Relaxed surfaces of Re25Ca4 (I-43m)

Miller indices refer to the conventional cell with roughly a = 9.8 Å. A slab's termination, or an adsorbate's site, needn't be the most stable one. Unless it was free, the lattice is the bulk crystal's, which may come from another functional.

A (332) slab (20 Ca and 125 Re atoms), relaxed in r2SCAN with the first 54 atoms held:
145
Lattice="13.7709 0 0 0 16.1478 0 0 0 25.768" pbc="T T F"
Re 2.71 7.061 10.938
Re 11.061 7.061 10.938
Re 0 13.558 11.004
Re 4.288 14.937 10.975
Re 9.483 14.937 10.975
Re 6.885 5.382 11.212
Re 5.568 12.754 11.361
Re 8.203 12.754 11.361
Re 0 2.936 11.474
Re 0 16.034 11.451
Re 4.954 3.234 11.614
Re 8.817 3.234 11.614
Re 0 7.865 11.662
Re 2.244 9.731 11.681
Re 11.527 9.731 11.681
Ca 6.885 10.027 12.03
Re 2.244 14.76 12.432
Re 11.527 14.76 12.432
Ca 6.885 15.217 12.438
Re 1.28 5.44 12.654
Re 12.491 5.44 12.654
Re 4.288 8.72 12.744
Re 9.483 8.72 12.744
Ca 4.365 5.728 12.79
Ca 9.406 5.728 12.79
Re 4.175 0.744 12.921
Re 9.596 0.744 12.921
Re 1.318 12.033 12.891
Re 12.453 12.033 12.891
Re 4.175 11.465 13.014
Re 9.596 11.465 13.014
Re 6.885 1.814 13.08
Re 2.597 3.193 13.051
Re 11.174 3.193 13.051
Re 0 9.786 13.288
Re 1.318 1.01 13.437
Re 12.453 1.01 13.437
Re 6.885 4.29 13.527
Re 6.885 7.34 13.55
Re 1.932 7.638 13.69
Re 11.839 7.638 13.69
Re 6.885 12.269 13.738
Re 4.642 14.135 13.757
Re 9.129 14.135 13.757
Ca 0 14.431 14.106
Re 4.642 3.016 14.508
Re 9.129 3.016 14.508
Ca 0 3.473 14.514
Re 5.606 9.844 14.73
Re 8.165 9.844 14.73
Re 2.597 13.124 14.82
Re 11.174 13.124 14.82
Ca 2.521 10.132 14.866
Ca 11.25 10.132 14.866
Re 0 15.113 7.618
Ca 6.885 6.369 7.736
Re 2.068 0.583 7.87
Re 11.703 0.583 7.87
Ca 4.471 12.98 8.035
Ca 9.3 12.98 8.035
Re 2.813 6.351 8.524
Re 10.958 6.351 8.524
Re 1.248 12.793 8.629
Re 12.523 12.793 8.629
Re 4.562 16.009 8.745
Re 9.209 16.009 8.745
Re 1.274 3.05 8.808
Re 12.497 3.05 8.808
Re 4.286 8.296 8.78
Re 9.485 8.296 8.78
Re 4.441 2.963 9.041
Re 9.33 2.963 9.041
Re 6.885 9.126 9.113
Re 2.567 10.522 9.053
Re 11.204 10.522 9.053
Re 0 0.877 9.213
Re 1.302 8.376 9.314
Re 12.469 8.376 9.314
Ca 0 5.655 9.537
Re 6.885 11.682 9.537
Re 6.885 14.829 9.494
Re 6.885 3.386 9.574
Re 1.992 14.894 9.597
Re 11.779 14.894 9.597
Re 4.72 5.375 9.701
Re 9.05 5.375 9.701
Re 4.622 10.458 10.357
Re 9.149 10.458 10.357
Ca 0 10.804 10.363
Re 5.646 1.106 10.509
Re 8.125 1.106 10.509
Re 2.562 4.296 10.596
Re 11.209 4.296 10.596
Ca 2.575 1.319 10.711
Ca 11.196 1.319 10.711
Re 5.566 7.645 10.84
Re 8.205 7.645 10.84
Re 2.832 12.506 10.839
Re 10.939 12.506 10.839
Re 5.532 0.314 14.934
Re 8.239 0.314 14.934
Re 2.668 5.226 14.946
Re 11.103 5.226 14.946
Re 2.809 15.783 15.116
Re 10.962 15.783 15.116
Re 0 6.188 15.152
Re 4.301 7.602 15.189
Re 9.47 7.602 15.189
Re 6.885 14.237 15.32
Re 5.547 5.406 15.453
Re 8.224 5.406 15.453
Re 0 8.645 15.606
Re 0 0.482 15.818
Re 2.227 2.395 15.863
Re 11.544 2.395 15.863
Re 4.887 12.098 15.858
Re 8.884 12.098 15.858
Re 0 11.73 16.021
Re 2.145 7.464 16.515
Re 11.626 7.464 16.515
Re 4.42 1.356 16.844
Re 9.351 1.356 16.844
Re 3.934 3.984 16.832
Re 9.837 3.984 16.832
Re 1.263 14.249 16.785
Re 12.508 14.249 16.785
Re 4.43 9.718 16.934
Re 9.341 9.718 16.934
Re 1.318 4.786 16.96
Re 12.453 4.786 16.96
Re 6.885 10.413 17.01
Re 2.487 11.991 17.085
Re 11.284 11.991 17.085
Re 6.885 0.212 17.17
Re 0 2.468 17.337
Ca 6.885 7.478 17.305
Re 6.885 12.87 17.288
Re 1.957 0.509 17.448
Re 11.814 0.509 17.448
Ca 6.885 3.256 17.505
Re 1.277 9.805 17.458
Re 12.494 9.805 17.458
Ca 4.353 14.512 17.936
Ca 9.418 14.512 17.936
Ca 0 7.104 18.753

A (210) slab (20 Ca and 125 Re atoms), relaxed in r2SCAN:
145
Lattice="9.7375 0 0 0 21.7737 0 0 0 25.8778" pbc="T T F"
Ca 7.932 2.964 7.336
Ca 6.47 13.22 7.261
Re 2.621 18.263 7.617
Re 6.03 21.158 7.834
Ca 7.885 18.373 7.889
Re 8.996 21.632 7.893
Re 4.057 8.879 8.062
Ca 1.885 6.734 8.235
Re 2.141 12.173 8.227
Re 6.21 5.616 8.26
Re 9.491 12.889 8.266
Re 3.59 20.651 8.298
Re 1.087 1.609 8.415
Re 8.827 15.385 8.529
Re 0.907 19.761 8.461
Re 4.933 17.785 8.609
Ca 6.832 8.431 8.715
Re 3.661 1.328 8.879
Re 8.733 5.957 8.878
Re 5.016 10.95 8.944
Re 0.598 3.951 9.042
Re 2.078 9.829 8.975
Re 3.958 13.728 9.116
Re 5.432 3.48 9.172
Re 0.96 17.051 9.191
Re 6.304 15.578 9.296
Re 6.409 1.15 9.399
Re 3.044 4.108 9.61
Re 9.558 8.873 9.558
Re 7.553 11.274 9.633
Re 1.364 14.298 9.663
Re 3.392 16.11 9.658
Re 5.741 20.029 9.981
Re 8.269 20.797 9.999
Re 4.464 6.212 10.126
Re 1.414 21.491 10.051
Re 8.843 1.571 10.246
Re 0.271 11.473 10.306
Re 8.309 13.884 10.325
Re 3.98 8.771 10.549
Ca 3.033 18.846 10.546
Re 6.921 5.511 10.565
Re 5.81 12.998 10.556
Re 8.357 16.657 10.911
Re 5.789 17.51 10.898
Re 3.947 21.669 10.914
Ca 3.046 11.656 10.998
Re 0.229 18.904 11.059
Re 9.5 4.429 11.245
Re 7.025 3.102 11.306
Re 8.901 7.137 11.251
Re 5.785 10.351 11.442
Ca 1.746 2.098 11.486
Re 4.532 2.521 11.537
Re 1.491 8.879 11.524
Re 1.34 16.327 11.617
Re 8.29 9.533 11.785
Re 3.445 14.305 11.763
Re 7.562 19.096 11.773
Re 2.754 4.862 11.986
Re 6.263 7.656 11.991
Re 0.882 13.509 12.101
Re 6.209 14.928 12.072
Ca 6.6 0.238 12.168
Re 3.896 16.698 12.438
Re 9.395 21.485 12.375
Ca 7.902 12.206 12.519
Re 3.541 7.324 12.585
Re 2.062 20.842 12.59
Re 5.168 5.037 12.671
Re 0.946 6.478 12.894
Re 8.85 15.142 12.917
Re 4.824 19.596 12.939
Re 8.85 2.277 12.96
Re 0.946 10.941 12.984
Re 5.168 12.382 13.206
Re 3.541 10.095 13.293
Re 2.062 18.351 13.287
Re 3.896 0.721 13.44
Ca 7.902 5.213 13.359
Re 9.395 17.708 13.503
Ca 6.6 17.181 13.71
Re 6.209 2.491 13.806
Re 0.882 3.91 13.776
Re 6.263 9.763 13.887
Re 2.754 12.556 13.891
Re 3.445 3.114 14.115
Re 8.29 7.886 14.093
Re 7.562 20.097 14.105
Re 1.34 1.092 14.261
Re 4.532 14.898 14.34
Re 5.785 7.068 14.435
Re 1.491 8.54 14.354
Ca 1.746 15.321 14.391
Re 8.901 10.282 14.627
Re 9.5 12.99 14.632
Re 7.025 14.317 14.572
Re 0.229 20.288 14.819
Ca 3.046 5.763 14.88
Re 8.357 0.762 14.967
Re 3.947 17.523 14.964
Re 5.789 21.683 14.98
Re 5.81 4.421 15.322
Re 3.98 8.648 15.328
Re 6.921 11.908 15.313
Ca 3.033 20.346 15.332
Re 8.309 3.535 15.553
Re 0.271 5.946 15.572
Re 8.843 15.848 15.632
Re 4.464 11.207 15.752
Re 1.414 17.702 15.827
Re 8.269 18.396 15.879
Re 5.741 19.163 15.896
Re 3.392 1.309 16.22
Re 1.364 3.121 16.215
Re 7.553 6.145 16.244
Re 9.558 8.546 16.32
Re 3.044 13.311 16.268
Re 6.409 16.269 16.479
Re 6.304 1.841 16.582
Re 0.96 0.368 16.687
Re 5.432 13.939 16.706
Re 3.958 3.691 16.762
Re 0.598 13.468 16.835
Re 5.016 6.469 16.934
Re 2.078 7.59 16.902
Re 8.733 11.462 16.999
Re 3.661 16.091 16.999
Ca 6.832 8.988 17.163
Re 8.827 2.034 17.349
Re 4.933 21.407 17.268
Re 0.907 19.432 17.417
Re 1.087 15.81 17.462
Re 9.491 4.53 17.611
Ca 1.885 10.685 17.642
Re 6.21 11.803 17.618
Re 3.59 18.542 17.58
Re 2.141 5.246 17.651
Re 4.057 8.54 17.816
Re 8.996 17.561 17.984
Re 6.03 18.034 18.044
Ca 7.885 20.819 17.989
Re 2.621 20.929 18.261
Ca 7.932 14.455 18.541
Ca 6.47 4.199 18.616
